Relaxed surfaces of Ta19Nb4Pb2 (I4/m)

Miller indices refer to the conventional cell with roughly a = 7.4 Å, c = 16.6 Å. A slab's termination, or an adsorbate's site, needn't be the most stable one. Unless it was free, the lattice is the bulk crystal's, which may come from another functional.

A (101) slab (8 Nb, 4 Pb and 38 Ta atoms), relaxed in r2SCAN:
50
Lattice="7.4384 0 0 -3.7192 9.1559 0 0 0 27.2306" pbc="T T F"
Pb 3.774 3.132 7.374
Ta -1.322 5.095 7.629
Nb 1.326 1.219 7.746
Ta 3.124 8.578 7.709
Ta 0.923 6.792 7.785
Ta -1.536 7.875 8.831
Nb 4.478 0.509 8.898
Ta -0.82 2.434 8.891
Ta 1.335 4.251 8.875
Ta 3.688 6.078 8.9
Ta 2.211 1.818 10.183
Ta -0.78 5.484 10.16
Ta 7.433 0.01 10.276
Ta 4.51 3.668 10.268
Ta 1.482 7.333 10.283
Ta 2.296 4.851 11.497
Nb -0.813 8.583 11.516
Ta 5.188 1.229 11.558
Ta -0.005 3.05 11.582
Ta 4.473 6.706 11.58
Ta 0.733 0.645 12.946
Ta 2.908 2.527 12.862
Pb 0.002 6.037 12.929
Nb 2.331 7.958 12.897
Ta 5.12 4.214 12.958
Pb 3.717 0.097 14.302
Ta 6.038 1.92 14.272
Ta 2.987 5.489 14.284
Nb -2.331 7.332 14.334
Ta 0.811 3.607 14.368
Ta 3.724 3.085 15.649
Ta 1.423 1.283 15.734
Ta -1.469 4.905 15.673
Nb 0.813 6.708 15.715
Ta 2.965 8.584 15.651
Ta -1.482 7.957 16.948
Ta -0.79 2.467 16.963
Ta 1.508 4.317 17.047
Ta 3.725 6.124 16.954
Ta 4.499 0.651 17.071
Ta 0.031 0.056 18.331
Ta 4.54 3.7 18.34
Nb -0.759 5.625 18.332
Ta 2.384 1.883 18.356
Ta 1.536 7.416 18.399
Ta -0.923 8.498 19.445
Nb 2.393 4.916 19.484
Ta 4.315 6.712 19.522
Ta 5.041 1.039 19.601
Pb -0.055 3.002 19.857

A (125) slab (20 Nb, 10 Pb and 95 Ta atoms), relaxed in r2SCAN:
125
Lattice="14.4334 0 0 4.8497 13.5943 0 0 0 24.5483" pbc="T T F"
Pb 5.742 4.043 7.138
Pb 12.613 6.84 7.061
Ta 8.745 4.184 7.65
Nb 15.643 6.845 7.646
Ta 3.957 6.879 7.647
Ta 7.989 9.41 7.563
Ta 16.553 9.592 7.611
Ta 17.417 12.235 7.647
Ta 5.751 12.454 7.588
Nb 4.741 1.196 7.697
Ta 1.9 1.423 7.66
Ta 7.709 1.399 7.702
Ta 10.537 1.366 7.669
Ta 13.492 1.423 7.712
Ta 11.565 4.016 7.719
Nb 2.724 4.132 7.67
Ta 14.45 4.183 7.698
Ta 9.629 6.833 7.695
Ta 6.801 6.914 7.7
Ta 4.918 9.526 7.684
Ta 10.791 9.529 7.689
Nb 13.65 9.735 7.67
Ta 8.721 12.21 7.726
Ta 11.634 12.258 7.724
Ta 14.548 12.327 7.683
Ta 11.635 0.002 9.823
Ta 9.613 2.795 9.804
Ta 0.034 0.043 9.924
Ta 5.799 0.017 9.929
Ta 8.703 0.023 9.947
Nb 2.895 0.058 9.877
Ta 6.777 2.725 9.89
Ta 3.863 2.753 9.86
Ta 12.532 2.75 9.939
Ta 15.406 2.768 9.937
Nb 13.504 5.424 9.931
Ta 1.978 5.492 9.932
Ta 4.841 5.473 9.886
Ta 7.775 5.503 9.923
Ta 10.628 5.464 9.899
Ta 5.852 8.111 9.945
Ta 3.017 8.234 9.878
Ta 8.744 8.201 9.936
Nb 11.561 8.198 9.94
Pb 6.785 10.855 9.875
Nb 9.768 10.872 9.903
Ta 18.296 10.916 9.916
Ta 15.505 10.959 9.93
Ta 12.638 10.921 9.962
Pb 14.507 8.192 10.052
Ta 5.88 4.095 12.089
Ta 3.883 6.903 12.139
Pb 10.571 1.364 12.2
Nb 13.595 1.379 12.204
Ta 4.848 1.518 12.25
Ta 2.937 4.129 12.231
Nb 11.591 4.196 12.196
Ta 1.978 1.42 12.279
Ta 7.619 1.404 12.274
Ta 8.695 4.118 12.264
Ta 14.493 4.129 12.272
Ta 6.817 6.835 12.284
Ta 9.699 6.838 12.274
Ta 12.582 6.84 12.264
Ta 4.906 9.547 12.276
Ta 16.462 9.547 12.317
Ta 10.704 9.558 12.284
Ta 14.551 12.158 12.299
Nb 5.804 12.297 12.345
Pb 8.828 12.312 12.349
Ta 11.78 12.272 12.274
Ta 17.421 12.255 12.269
Ta 15.516 6.773 12.409
Nb 7.808 9.48 12.352
Ta 13.519 9.581 12.459
Pb 4.892 5.484 14.496
Ta 0.082 0.038 14.624
Ta 5.847 0.058 14.602
Ta 8.75 0.065 14.62
Ta 3.894 2.717 14.619
Ta 1.102 2.76 14.632
Ta 6.761 2.755 14.587
Nb 9.631 2.804 14.645
Nb 7.838 5.478 14.609
Ta 10.655 5.475 14.612
Ta 13.547 5.565 14.603
Ta 2.988 8.184 14.617
Ta 8.771 8.212 14.649
Ta 11.624 8.173 14.625
Nb 5.895 8.252 14.617
Ta 3.993 10.908 14.612
Ta 6.867 10.926 14.609
Nb 11.654 0.024 14.672
Ta 2.915 0.08 14.725
Pb 12.614 2.821 14.673
Ta 1.948 5.442 14.671
Ta 14.558 8.203 14.662
Ta 9.786 10.881 14.744
Ta 15.536 10.923 14.688
Ta 12.622 10.951 14.658
Ta 7.765 1.418 16.824
Ta 10.678 1.466 16.823
Ta 12.598 6.762 16.848
Ta 7.834 9.66 16.83
Ta 5.907 12.253 16.836
Ta 11.69 12.277 16.847
Ta 4.851 1.349 16.865
Ta 1.982 1.441 16.901
Nb 5.749 3.941 16.878
Ta 2.846 4.084 16.937
Ta 8.608 4.147 16.859
Ta 14.48 4.15 16.865
Nb 3.756 6.831 16.902
Ta 9.77 6.843 16.853
Ta 15.442 6.797 16.901
Ta 4.949 9.493 16.851
Ta 10.654 9.492 16.899
Nb 16.675 9.544 16.878
Ta 8.862 12.309 16.879
Ta 17.499 12.253 16.888
Nb 14.658 12.48 16.851
Ta 13.647 1.222 16.961
Ta 11.41 4.266 16.985
Pb 13.657 9.633 17.41
Pb 6.785 6.836 17.487

A (114) slab (16 Nb, 8 Pb and 76 Ta atoms), relaxed in r2SCAN with the first 35 atoms held:
100
Lattice="10.5195 0 0 5.2598 13.4409 0 0 0 27.9954" pbc="T T F"
Ta 2.219 2.264 12.007
Ta 3.153 4.981 12.037
Ta 6.325 13.172 11.997
Nb 4.159 7.581 12.111
Pb 5.26 10.412 12.092
Pb 10.52 4.12 12.63
Nb 11.62 6.952 12.611
Ta 9.455 1.361 12.725
Ta 12.626 9.551 12.685
Ta 13.56 12.269 12.715
Ta 6.325 0.717 13.237
Ta 7.366 3.348 13.336
Nb 8.292 6.069 13.313
Ta 9.476 8.719 13.347
Ta 10.52 11.394 13.326
Ta 4.216 2.516 13.997
Ta 5.26 5.208 13.998
Ta 6.303 7.9 13.999
Ta 7.479 10.602 14.041
Ta 8.301 13.255 13.955
Ta 1.044 1.696 14.649
Nb 2.228 4.347 14.683
Ta 3.153 7.068 14.66
Ta 5.26 12.463 14.67
Ta 4.195 9.698 14.759
Ta 8.413 0.865 15.311
Ta 11.585 9.055 15.271
Ta 12.738 11.588 15.281
Nb 9.419 3.464 15.385
Pb 10.52 6.296 15.366
Pb 5.26 0.004 15.904
Nb 6.36 2.835 15.885
Ta 7.366 5.434 15.959
Ta 8.301 8.152 15.989
Ta 9.455 10.685 15.999
Ta 11.471 2.778 7.686
Ta 12.585 5.379 7.708
Ta 10.412 0.133 7.829
Ta 8.413 1.862 8.256
Ta 9.492 4.508 8.253
Ta 10.389 7.183 8.319
Ta 11.434 9.778 8.342
Pb 5.215 0.961 8.407
Nb 12.809 12.454 8.372
Ta 6.284 3.75 8.836
Ta 7.432 6.309 8.904
Ta 8.383 9.079 8.894
Nb 9.42 11.595 8.864
Pb 5.205 8.306 8.964
Nb 6.332 11.167 9.323
Ta 2.112 0.305 9.397
Ta 3.106 2.976 9.367
Ta 4.223 5.511 9.483
Ta 11.589 4.804 10.044
Ta 12.636 7.451 9.951
Nb 13.595 10.205 9.979
Ta 10.518 2.122 10.135
Ta 14.73 12.868 10.182
Ta 7.358 1.276 10.741
Ta 8.307 3.95 10.676
Ta 11.523 11.995 10.717
Ta 9.468 6.614 10.793
Ta 10.492 9.291 10.794
Ta 4.194 0.393 11.404
Ta 5.239 3.138 11.395
Ta 6.29 5.811 11.37
Nb 7.405 8.471 11.403
Ta 8.369 11.189 11.357
Nb 3.123 1.947 16.577
Ta 4.226 4.601 16.622
Ta 5.269 7.277 16.615
Ta 6.336 10.005 16.602
Ta 7.41 12.649 16.607
Ta 10.551 1.11 17.192
Ta 11.575 3.795 17.194
Ta 12.729 6.474 17.328
Ta 13.684 9.151 17.252
Ta 14.778 11.858 17.252
Ta 10.504 8.271 17.83
Nb 7.406 0.158 17.977
Ta 9.444 5.605 17.953
Ta 11.613 10.95 17.967
Ta 8.389 2.936 18.05
Ta 6.287 4.899 18.5
Ta 8.425 10.142 18.539
Ta 7.407 7.459 18.625
Nb 9.4 12.755 18.606
Pb 5.342 2.111 19.04
Ta 2.137 1.291 19.084
Ta 3.082 4.073 19.091
Nb 6.408 12.2 19.102
Ta 4.225 6.634 19.18
Ta 9.617 0.634 19.647
Ta 12.552 8.5 19.601
Pb 5.282 9.432 19.574
Nb 13.651 11.573 19.649
Ta 10.675 3.214 19.662
Ta 11.546 5.891 19.751
Ta 9.558 7.576 20.206
Ta 8.433 4.963 20.265

A (110) slab (8 Nb, 4 Pb and 38 Ta atoms), relaxed in r2SCAN with the first 20 atoms held:
50
Lattice="9.8825 0 0 -4.2837 8.9058 0 0 0 24.3759" pbc="T T F"
Ta 2.54 0.891 10.623
Ta -0.298 2.675 10.623
Ta 6.851 4.527 10.601
Nb 3.985 6.339 10.566
Ta 1.11 8.136 10.601
Ta 0 0 11.666
Ta 7.068 1.77 11.666
Pb 4.279 3.523 11.666
Pb 1.32 5.383 11.666
Ta -1.469 7.136 11.666
Ta 4.489 0.77 12.731
Ta -1.252 4.379 12.731
Ta 5.897 6.231 12.71
Ta 3.059 8.015 12.71
Nb 1.614 2.567 12.767
Ta 9.019 1.776 13.773
Ta -2.309 8.897 13.773
Ta 6.237 3.55 13.885
Nb 3.385 5.385 13.894
Ta 0.496 7.159 13.885
Ta 3.136 1.812 7.706
Ta 0.274 3.611 7.706
Ta 7.284 5.399 7.702
Nb 4.507 7.169 7.689
Ta 1.708 8.904 7.702
Nb 0.621 0.988 8.523
Ta 4.863 4.595 8.519
Ta 2.033 6.374 8.519
Ta 7.684 2.762 8.561
Ta -0.842 8.122 8.561
Ta 5.123 1.774 9.487
Nb 2.231 3.549 9.464
Ta -0.622 5.385 9.487
Ta 7.937 0.043 9.562
Ta -3.402 7.171 9.562
Ta 6.454 0.907 14.743
Ta -1.981 6.209 14.743
Ta 3.652 2.679 14.761
Ta 0.832 4.452 14.761
Nb 5.001 7.956 14.795
Ta 4.01 0.095 15.803
Nb 1.189 1.891 15.829
Ta -1.653 3.655 15.803
Ta 5.38 5.307 15.839
Ta 2.451 7.148 15.839
Ta 5.621 2.672 16.625
Ta 2.808 4.466 16.598
Ta -0.029 6.224 16.625
Pb 8.372 0.945 17.009
Pb -2.777 7.954 17.009

A (001) slab (8 Nb, 4 Pb and 38 Ta atoms), relaxed in r2SCAN with the first 20 atoms held:
50
Lattice="7.4384 0 0 0 7.4384 0 0 0 29.9569" pbc="T T F"
Ta 2.322 0.816 12.426
Ta 6.623 2.322 12.426
Ta 0.816 5.116 12.426
Ta 5.116 6.623 12.426
Ta 3.719 3.719 12.492
Pb 0 0 14.069
Ta 4.471 1.492 14.14
Ta 1.492 2.968 14.14
Ta 5.947 4.471 14.14
Ta 2.968 5.947 14.14
Nb 2.354 0.797 15.816
Nb 6.641 2.354 15.816
Ta 3.719 3.719 15.816
Nb 0.797 5.085 15.816
Nb 5.085 6.641 15.816
Ta 4.471 1.492 17.493
Ta 1.492 2.968 17.493
Ta 5.947 4.471 17.493
Ta 2.968 5.947 17.493
Pb 0 0 17.564
Nb 4.587 1.133 7.547
Nb 1.133 2.851 7.547
Nb 6.305 4.587 7.547
Nb 2.851 6.305 7.547
Ta 0 0 7.697
Pb 3.719 3.719 8.846
Ta 2.241 0.814 9.16
Ta 6.624 2.241 9.16
Ta 0.814 5.197 9.16
Ta 5.197 6.624 9.16
Ta 0 0 10.806
Ta 4.499 1.472 10.816
Ta 1.472 2.939 10.816
Ta 5.966 4.499 10.816
Ta 2.939 5.966 10.816
Ta 3.719 3.719 19.124
Ta 2.319 0.798 19.237
Ta 6.64 2.319 19.237
Ta 0.798 5.12 19.237
Ta 5.12 6.64 19.237
Ta 0 0 20.767
Ta 4.479 1.486 20.847
Ta 1.486 2.96 20.847
Ta 5.952 4.479 20.847
Ta 2.96 5.952 20.847
Ta 2.186 0.688 22.243
Ta 6.75 2.186 22.243
Ta 0.688 5.252 22.243
Ta 5.252 6.75 22.243
Pb 3.719 3.719 22.824

A (310) slab (20 Nb, 10 Pb and 95 Ta atoms), relaxed in r2SCAN:
125
Lattice="14.4334 0 0 -4.734 13.635 0 0 0 24.5743" pbc="T T F"
Pb 5.685 3.988 7.325
Pb 7.797 6.957 7.325
Ta 1.031 1.385 7.645
Ta 0.014 4.158 7.607
Ta 8.729 12.206 7.645
Ta 5.776 12.258 7.607
Ta 6.92 1.256 7.674
Ta 9.686 1.333 7.698
Nb 12.634 1.28 7.702
Nb 8.859 3.966 7.668
Ta 11.617 4.048 7.698
Ta 2.698 4.16 7.698
Ta 10.783 6.686 7.674
Ta -0.864 6.835 7.729
Ta 1.889 6.861 7.686
Nb 4.648 6.961 7.661
Ta -1.874 9.505 7.717
Nb 0.984 9.567 7.719
Ta 3.837 9.6 7.686
Ta 6.654 9.722 7.698
Ta 2.959 12.21 7.729
Ta 0.106 12.287 7.717
Ta 3.839 1.349 7.77
Ta 9.684 9.566 7.77
Ta -2.849 12.294 7.758
Ta 5.784 0.076 9.847
Ta 11.525 8.146 9.847
Ta 2.005 2.712 9.901
Ta 7.721 2.732 9.904
Nb 10.57 2.749 9.927
Ta 9.651 5.445 9.904
Ta 3.861 5.47 9.86
Ta 2.905 8.201 9.949
Ta 5.799 8.193 9.86
Nb -0.918 10.921 9.856
Ta 7.795 10.852 9.901
Nb -4.705 13.615 9.863
Ta 2.888 0.002 9.96
Ta 8.586 0.025 9.954
Ta 4.838 2.701 9.986
Nb 6.779 5.445 9.952
Ta 0.984 5.474 9.958
Ta 12.492 5.515 9.954
Ta 0.035 8.191 9.972
Ta 8.735 8.178 9.986
Ta 1.973 10.916 9.972
Ta 4.851 10.91 9.958
Ta 10.645 10.906 9.96
Pb -0.898 2.802 10.056
Pb 6.758 13.564 10.056
Ta 2.868 4.075 12.145
Nb 4.87 6.803 12.124
Ta 6.791 9.589 12.145
Ta 5.807 4.102 12.228
Ta 7.729 6.804 12.228
Ta 0.966 1.371 12.282
Ta 6.779 1.414 12.287
Ta 9.638 1.377 12.347
Ta 3.832 1.478 12.311
Ta 8.683 4.091 12.287
Ta 11.56 4.079 12.347
Ta -0.899 6.703 12.263
Ta 1.967 6.81 12.292
Ta 10.587 6.767 12.287
Pb -1.928 9.463 12.287
Nb 1.088 9.494 12.271
Ta 3.912 9.543 12.292
Ta 9.561 9.53 12.311
Nb -2.889 12.322 12.304
Ta 3.072 12.286 12.263
Ta 8.721 12.273 12.282
Pb 0.127 12.353 12.287
Ta 0.065 4.106 12.429
Ta 5.842 12.227 12.429
Nb 12.496 1.378 12.45
Pb 3.831 5.379 14.518
Pb 5.875 8.252 14.518
Ta 8.632 0.003 14.588
Ta 1.949 2.707 14.616
Ta 4.874 2.666 14.62
Nb 10.587 2.736 14.622
Nb 6.797 5.432 14.647
Ta 12.528 5.48 14.588
Ta 0.045 8.179 14.615
Ta 8.78 8.156 14.62
Ta -3.774 10.901 14.602
Ta 1.987 10.91 14.615
Ta 7.781 10.906 14.616
Ta -4.706 13.615 14.625
Ta -1.836 13.625 14.602
Ta 5.842 0.036 14.728
Ta -0.928 2.711 14.714
Ta 7.715 2.736 14.67
Ta 9.645 5.449 14.67
Ta 0.928 5.469 14.673
Ta 11.582 8.105 14.728
Nb 2.904 8.201 14.711
Nb -0.883 10.895 14.719
Ta 4.837 10.964 14.673
Ta 6.834 13.623 14.714
Ta 3.797 1.346 16.845
Ta -0.906 6.832 16.804
Ta 1.048 9.522 16.816
Ta 9.674 9.606 16.845
Ta 2.948 12.25 16.804
Nb 12.718 1.22 16.913
Ta 1.044 1.32 16.889
Ta 6.584 1.495 16.9
Ta 0.235 4.021 16.877
Ta 5.75 4.133 16.876
Nb 8.508 4.215 16.906
Ta 1.902 6.796 16.929
Ta 7.681 6.848 16.876
Nb 4.732 6.901 16.872
Ta 10.447 6.925 16.9
Ta -1.907 9.529 16.857
Ta 3.903 9.61 16.929
Ta 5.978 12.094 16.877
Nb -2.785 12.249 16.855
Ta 8.795 12.216 16.889
Ta 0.073 12.311 16.857
Ta 2.919 4.023 16.967
Ta 6.856 9.558 16.967
Pb 9.57 1.224 17.249
Pb 11.682 4.193 17.249

A (301) slab (20 Nb, 10 Pb and 95 Ta atoms), relaxed in r2SCAN:
125
Lattice="7.4384 0 0 -3.7192 25.3736 0 0 0 28.469" pbc="T T F"
Ta 4.506 13.613 7.764
Ta 2.332 11.923 7.986
Pb 0.036 9.99 8.198
Nb 4.532 16.766 8.277
Ta 2.279 14.978 8.493
Ta -2.87 19.947 8.739
Nb 5.038 8.233 9.033
Ta 0.018 13.279 8.986
Ta 2.33 18.348 8.997
Ta -3.034 23.31 9.106
Ta 5.081 11.517 9.354
Ta 2.418 21.573 9.406
Ta 0.707 1.273 9.544
Ta 3.108 6.514 9.476
Ta 0.076 16.567 9.475
Ta 2.909 9.726 9.842
Pb -0.018 23.04 9.943
Nb 2.396 24.9 9.873
Ta 0.938 4.671 10
Ta 5.2 14.807 9.978
Ta 0.055 19.787 9.952
Ta 6.184 2.883 10.246
Nb 0.774 7.853 10.333
Ta 2.926 13.006 10.324
Pb 3.729 1.295 10.457
Ta -2.223 18.078 10.497
Ta 5.96 6.131 10.712
Nb 2.928 16.357 10.808
Ta 0.791 11.281 10.85
Ta -2.27 21.367 10.897
Ta 5.944 9.478 11.218
Nb -2.239 24.721 11.215
Ta 3.727 4.448 11.253
Ta 0.752 14.575 11.342
Ta 2.917 19.713 11.313
Ta -1.431 12.764 11.738
Ta 1.45 2.665 11.777
Ta 3.732 7.751 11.789
Ta 2.979 22.957 11.813
Ta 0.757 17.908 11.853
Ta 6.702 0.884 12.232
Ta 1.498 5.976 12.258
Ta 3.714 11.028 12.29
Nb -1.406 16.122 12.342
Ta 0.745 21.209 12.357
Ta 6.653 4.162 12.571
Ta 1.478 9.271 12.72
Ta -1.401 19.507 12.837
Nb 0.718 24.489 12.798
Pb 3.709 14.279 12.856
Nb -0.79 7.52 13.1
Ta 4.49 2.424 13.231
Ta 1.395 12.529 13.315
Ta -1.489 22.756 13.32
Pb 3.711 17.76 13.374
Ta -0.811 10.88 13.637
Ta 2.24 0.654 13.741
Ta 4.489 5.719 13.67
Nb 1.37 15.909 13.838
Ta 3.711 21.008 13.814
Ta 2.335 3.901 14.143
Ta 4.47 9.074 14.202
Ta 3.719 24.283 14.235
Ta -0.75 14.119 14.267
Ta 1.384 19.292 14.326
Nb 2.349 7.284 14.631
Ta 0.008 2.184 14.655
Ta 1.479 22.539 14.729
Ta 4.53 12.313 14.832
Ta -0.77 17.474 14.799
Ta 5.208 0.437 15.149
Pb 0.009 5.433 15.095
Ta 2.324 10.664 15.154
Ta -0.771 20.769 15.238
Nb 4.509 15.673 15.369
Ta 5.12 3.685 15.632
Pb 0.01 8.914 15.613
Ta 2.241 13.922 15.749
Nb -0.718 24.077 15.672
Ta 4.504 19.031 15.898
Ta 2.974 1.984 16.112
Nb 5.126 7.071 16.127
Ta 0.005 12.165 16.179
Ta 2.221 17.217 16.211
Ta -2.983 22.309 16.237
Ta 2.962 5.285 16.616
Ta 0.74 0.236 16.656
Ta 5.15 10.429 16.731
Ta -0.013 15.442 16.68
Ta 2.269 20.528 16.692
Ta 2.967 8.617 17.127
Ta 0.802 3.48 17.156
Ta -0.008 18.745 17.216
Ta 5.214 13.715 17.251
Nb 2.239 23.845 17.254
Ta 5.989 1.826 17.573
Ta 2.928 11.912 17.619
Nb 0.791 6.836 17.661
Ta -2.241 17.062 17.757
Ta 5.942 5.115 17.973
Pb -0.01 21.898 18.012
Ta 0.793 10.186 18.146
Nb 2.946 15.339 18.136
Ta -2.465 20.31 18.223
Pb 3.737 0.153 18.526
Ta 3.664 3.406 18.517
Ta 5.957 8.386 18.491
Ta 2.781 18.522 18.469
Ta 0.81 13.467 18.627
Nb -2.396 23.667 18.596
Ta 3.012 21.92 18.925
Ta 3.643 6.626 18.994
Ta 0.611 16.679 18.993
Ta 1.301 1.62 19.063
Ta -1.361 11.676 19.115
Nb -1.319 14.96 19.436
Ta 3.034 25.257 19.363
Ta 1.389 4.845 19.472
Ta 3.701 9.914 19.483
Ta 6.589 3.246 19.73
Ta 1.44 8.215 19.976
Nb -0.812 6.427 20.192
Pb 3.683 13.203 20.271
Ta 1.387 11.27 20.483
Ta -0.786 9.58 20.705

A (114) slab (16 Nb, 8 Pb and 76 Ta atoms), relaxed in r2SCAN with the first 40 atoms held:
100
Lattice="10.5195 0 0 5.2598 13.4409 0 0 0 27.3876" pbc="T T F"
Ta 8.413 2.951 11.429
Ta 10.52 8.346 11.438
Ta 11.563 11.021 11.418
Nb 7.488 0.23 11.452
Ta 9.455 5.582 11.528
Ta 6.325 4.938 12.039
Ta 7.479 7.472 12.05
Pb 5.26 2.179 12.134
Ta 8.413 10.189 12.079
Nb 9.419 12.789 12.154
Ta 2.106 1.318 12.728
Pb 5.26 9.328 12.673
Nb 6.36 12.159 12.654
Ta 3.041 4.035 12.758
Ta 4.195 6.568 12.768
Ta 11.585 5.925 13.28
Ta 9.476 0.486 13.39
Ta 10.52 3.161 13.369
Ta 12.626 8.556 13.378
Nb 13.551 11.277 13.356
Ta 8.301 5.022 13.998
Ta 9.476 7.724 14.04
Ta 10.52 10.416 14.041
Ta 11.563 13.108 14.041
Ta 7.479 2.368 14.083
Ta 5.26 4.229 14.712
Ta 6.303 6.904 14.692
Nb 7.488 9.554 14.726
Ta 8.413 12.276 14.703
Ta 4.195 1.465 14.802
Ta 1.065 0.822 15.313
Ta 2.219 3.355 15.324
Ta 3.153 6.073 15.353
Nb 4.159 8.672 15.428
Pb 5.26 11.503 15.408
Pb 10.52 5.211 15.947
Nb 11.62 8.043 15.928
Ta 9.455 2.452 16.042
Ta 12.626 10.642 16.002
Ta 13.56 13.36 16.032
Ta 6.163 7.883 7.746
Ta 7.316 10.542 7.677
Ta 7.981 13.186 7.654
Ta 4.105 2.585 7.763
Ta 5.14 5.19 7.786
Ta 0.986 1.681 8.292
Nb 2.195 4.293 8.295
Ta 3.142 7.071 8.33
Ta 4.231 9.672 8.266
Ta 5.26 12.425 8.3
Pb 10.416 6.2 8.487
Ta 8.426 0.837 8.933
Nb 9.43 3.367 8.906
Ta 11.513 8.993 8.907
Ta 12.801 11.49 8.916
Pb 5.389 0.05 9.037
Nb 6.389 2.906 9.371
Ta 8.356 8.204 9.433
Ta 7.368 5.52 9.455
Ta 9.445 10.784 9.514
Nb 3.131 1.898 10.098
Ta 6.328 9.981 10.059
Ta 4.194 4.599 10.195
Ta 5.243 7.292 10.197
Ta 7.329 12.646 10.164
Ta 13.567 9.144 10.712
Ta 10.504 1.08 10.813
Ta 11.539 3.772 10.767
Ta 12.626 6.489 10.806
Ta 14.742 11.808 10.811
Ta 6.323 1.775 16.646
Ta 7.403 4.424 16.627
Nb 8.394 7.153 16.623
Ta 10.545 12.471 16.616
Ta 9.491 9.813 16.675
Ta 5.291 6.335 17.232
Ta 6.302 9.044 17.23
Ta 3.178 0.948 17.279
Ta 4.246 3.648 17.275
Ta 7.442 11.728 17.321
Ta 10.483 0.054 17.944
Ta 1.072 2.711 18.004
Nb 2.138 5.392 18.033
Ta 13.652 8.079 18.03
Ta 14.607 10.715 18.129
Ta 11.577 10.169 18.535
Ta 12.613 12.742 18.514
Ta 8.402 1.951 18.567
Nb 9.386 4.525 18.625
Nb 6.375 3.957 19.102
Ta 7.391 6.539 19.092
Pb 10.566 7.369 19.08
Ta 8.271 9.316 19.119
Ta 9.488 11.879 19.124
Ta 2.151 0.406 19.644
Ta 5.429 8.455 19.636
Pb 5.295 1.213 19.721
Nb 3.152 3.38 19.696
Ta 4.386 5.836 19.702
Ta 6.366 11.322 19.696

A (132) slab (20 Nb, 10 Pb and 95 Ta atoms), relaxed in r2SCAN with the first 52 atoms held:
125
Lattice="9.8825 0 0 1.3152 20.6861 0 0 0 27.8619" pbc="T T F"
Ta 4.347 17.33 11.489
Ta 4.052 2.197 11.844
Ta 10.142 6.272 11.886
Ta 6.462 10.418 11.888
Ta 2.784 14.542 11.899
Nb 8.984 18.787 11.979
Pb 8.403 3.476 12.326
Ta 1.11 11.813 12.273
Ta 3.619 19.902 12.264
Ta 4.774 7.573 12.352
Nb 7.212 15.788 12.441
Ta 9.244 8.833 12.693
Ta 6.785 0.613 12.804
Ta 3.097 4.736 12.793
Ta 5.599 13.018 12.799
Ta 1.953 17.203 12.904
Nb 3.985 10.248 13.156
Ta 6.424 18.463 13.245
Pb 1.479 1.874 13.272
Ta 7.579 6.133 13.333
Ta 10.088 14.222 13.324
Nb 2.214 7.248 13.619
Ta 8.414 11.494 13.699
Ta 4.735 15.618 13.709
Ta 10.938 19.763 13.711
Ta 5.831 3.153 13.753
Ta 6.851 8.706 14.109
Ta 4.268 0.364 14.163
Nb 0.586 4.61 14.243
Ta 3.059 12.781 14.15
Ta 9.262 16.927 14.152
Ta 5.103 5.725 14.529
Ta 3.909 18.322 14.538
Pb 1.32 9.984 14.59
Ta 7.573 14.082 14.617
Nb 8.697 1.61 14.705
Ta 2.161 15.342 14.958
Ta 9.585 7.122 15.069
Ta 5.897 11.245 15.058
Ta 8.398 19.527 15.063
Ta 3.437 3.026 15.168
Nb 6.785 16.757 15.421
Ta 7.908 4.286 15.51
Pb 4.279 8.383 15.536
Ta 1.69 0.045 15.589
Ta 10.378 12.642 15.597
Nb 5.013 13.757 15.883
Ta 6.219 1.441 15.974
Ta 2.54 5.586 15.976
Ta 8.63 9.662 16.018
Ta 1.331 18.003 15.963
Ta 9.65 15.215 16.373
Nb 3.36 5.785 7.734
Nb 1.657 2.821 8.118
Ta 6.152 4.232 8.527
Ta 2.483 8.175 8.508
Ta 0.019 0.04 8.597
Pb 7.09 9.588 8.69
Ta 0.936 5.464 8.776
Ta 4.398 1.348 8.97
Ta 3.426 13.643 9.033
Ta 9.112 2.577 9.208
Ta 5.339 6.751 9.254
Ta 1.746 10.763 9.373
Ta 3.97 19.164 9.443
Ta 3.652 3.946 9.688
Ta 9.847 8.038 9.708
Ta 2.656 16.251 9.727
Nb 6.186 12.27 9.84
Pb 6.884 17.63 9.843
Ta 8.635 20.46 9.751
Ta 8.194 5.314 9.979
Ta 1.014 13.396 10.049
Nb 4.436 9.327 10.085
Ta 1.941 1.097 10.165
Ta 6.45 2.364 10.407
Ta 2.798 6.518 10.632
Ta 9.076 10.732 10.592
Ta 5.278 14.803 10.57
Ta 1.551 18.896 10.582
Nb 1.112 3.704 10.941
Pb 9.791 16.064 10.853
Ta 7.303 7.756 11.016
Ta 3.664 11.944 11.037
Ta 6.096 20.279 10.991
Nb 9.301 0.788 11.382
Ta 5.656 4.972 11.449
Ta 1.948 9.113 11.483
Ta 8.152 13.25 11.463
Ta 0.851 2.745 16.373
Ta 7.021 6.876 16.408
Ta 5.849 19.292 16.4
Nb 3.388 11.114 16.494
Ta 5.374 4.091 16.844
Ta 10.334 20.598 16.831
Nb 1.676 8.171 16.898
Ta 7.903 12.263 16.863
Pb 4.223 16.478 17.011
Ta 9.881 5.335 17.227
Ta 2.494 13.675 17.239
Ta 3.607 1.129 17.269
Ta 8.722 17.741 17.288
Ta 6.227 9.492 17.464
Nb 8.249 2.526 17.772
Ta 0.83 10.763 17.78
Ta 3.103 19.146 17.806
Ta 4.487 6.538 17.862
Ta 5.371 12.044 17.987
Pb 7.092 14.917 18.029
Nb 7.813 20.27 18.023
Ta 1.486 16.262 18.102
Ta 2.817 3.803 18.154
Ta 9.025 7.909 18.173
Ta 9.924 13.42 18.408
Ta 1.054 1.091 18.488
Ta 7.338 5.093 18.6
Ta 3.541 9.129 18.609
Ta 10.581 18.877 18.826
Ta 8.307 10.519 18.885
Ta 1.884 6.374 19.082
Pb 5.594 2.263 19.174
Ta 6.512 7.588 19.346
Ta 0.303 3.683 19.361
Nb 1.143 8.901 19.764
Nb 9.295 6.059 20.118
